Relaxed crystal structures

Sr2CoSbO6 (Fm-3m), no spin, relaxed in r2SCAN+U:
{"group": "Fm-3m", "cell": {"a": 7.781}, "sites": [["Sr", "8c", 0.25, 0.25, 0.25], ["Co", "4a", 0, 0, 0], ["Sb", "4b", 0.5, 0.5, 0.5], ["O", "24e", 0.2479, 0, 0]]}

Pb2CoTaO6 (Fm-3m), relaxed in r2SCAN+U:
{"group": "Fm-3m", "cell": {"a": 7.831}, "sites": [["Pb", "8c", 0.25, 0.25, 0.25], ["Co", "4a", 0, 0, 0], ["Ta", "4b", 0.5, 0.5, 0.5], ["O", "24e", 0.2465, 0, 0]]}

Sr2CoNbO6 (Fm-3m), relaxed in r2SCAN+U:
{"group": "Fm-3m", "cell": {"a": 7.771}, "sites": [["Sr", "8c", 0.25, 0.25, 0.25], ["Co", "4a", 0, 0, 0], ["Nb", "4b", 0.5, 0.5, 0.5], ["O", "24e", 0.2462, 0, 0]]}

Ac2CoGaO6 (Fm-3m), relaxed in r2SCAN+U:
{"group": "Fm-3m", "cell": {"a": 7.801}, "sites": [["Ac", "8c", 0.25, 0.25, 0.25], ["Co", "4a", 0, 0, 0], ["Ga", "4b", 0.5, 0.5, 0.5], ["O", "24e", 0.2476, 0, 0]]}

Ac2CoAlO6 (Fm-3m), relaxed in r2SCAN+U:
{"group": "Fm-3m", "cell": {"a": 7.722}, "sites": [["Ac", "8c", 0.25, 0.25, 0.25], ["Co", "4a", 0, 0, 0], ["Al", "4b", 0.5, 0.5, 0.5], ["O", "24e", 0.2516, 0, 0]]}

La2CoAlO6 (R-3), no spin, relaxed in r2SCAN+U:
{"group": "R-3", "cell": {"a": 5.379, "c": 13.082}, "sites": [["La", "6c", 0, 0, 0.2498], ["Co", "3a", 0, 0, 0], ["Al", "3b", 0, 0, 0.5], ["O", "18f", 0.2045, 0.3353, 0.0838]]}

CoInO3 (R3c), relaxed in r2SCAN+U:
{"group": "R3c", "cell": {"a": 5.178, "c": 13.28}, "sites": [["In", "6a", 0, 0, 0.297], ["Co", "6a", 0, 0, 0.0148], ["O", "18b", 0.0646, 0.3484, 0.0884]]}

CoInO3 (R3c), no spin, relaxed in r2SCAN+U:
{"group": "R3c", "cell": {"a": 5.17, "c": 13.189}, "sites": [["In", "6a", 0, 0, 0.297], ["Co", "6a", 0, 0, 0.0158], ["O", "18b", 0.0655, 0.3482, 0.0896]]}
